Relaxed point defects in Hf2CAu (Cmcm)

Each is one defect in a periodic cell, named by the atoms that it adds and removes. Nearby atoms may have rearranged, and its site needn't be the most stable one. Unless it was free, the lattice is the bulk crystal's, which may come from another functional.

One interstitial He atom (Au12C12HeHf24), relaxed in r2SCAN with the lattice free:
49
Lattice="0 -0.0002 -9.2493 -9.7395 0 0 4.8697 8.607 -4.6245" pbc="T T T"
Hf -3.214 6.78 -12.771
Hf 3.289 6.78 -12.771
Hf 0.037 6.828 -12.508
C -6.447 3.387 -10.454
C -3.217 3.387 -10.454
C 0.037 3.395 -10.454
Hf -4.832 4.966 -10.454
Hf -1.588 4.971 -10.454
Hf 1.663 4.971 -10.454
Au -4.832 7.83 -10.454
Au -1.805 7.841 -10.454
Au 1.88 7.841 -10.454
Hf 0.037 6.828 -8.403
Hf -6.45 3.616 -8.15
Hf -3.214 3.616 -8.15
Au -6.436 0.769 -8.143
Au -3.229 0.769 -8.143
Au 0.037 0.796 -8.138
Hf 0.037 3.649 -8.144
C -4.832 5.202 -8.143
C -1.57 5.227 -8.136
C 1.645 5.227 -8.136
Hf -3.214 6.78 -8.138
Hf 3.289 6.78 -8.138
Hf -8.091 1.817 -5.829
Hf -4.832 1.774 -5.83
Hf -1.574 1.817 -5.829
C -6.445 3.365 -5.83
C -3.22 3.365 -5.83
C 0.037 3.439 -5.83
Hf -1.657 4.934 -5.83
Hf 1.732 4.934 -5.83
Hf -4.832 4.97 -5.83
He 0.037 6.131 -5.832
Au -4.832 7.845 -5.83
Au -1.853 7.85 -5.829
Au 1.928 7.85 -5.829
Au -6.435 0.769 -3.516
Au -3.23 0.769 -3.516
Au 0.037 0.796 -3.522
Hf -6.45 3.616 -3.509
Hf -3.214 3.616 -3.509
Hf 0.037 3.649 -3.515
C -4.832 5.202 -3.517
C -1.57 5.228 -3.524
C 1.645 5.228 -3.524
Hf -8.095 1.84 -1.205
Hf -4.832 1.767 -1.205
Hf -1.57 1.84 -1.205
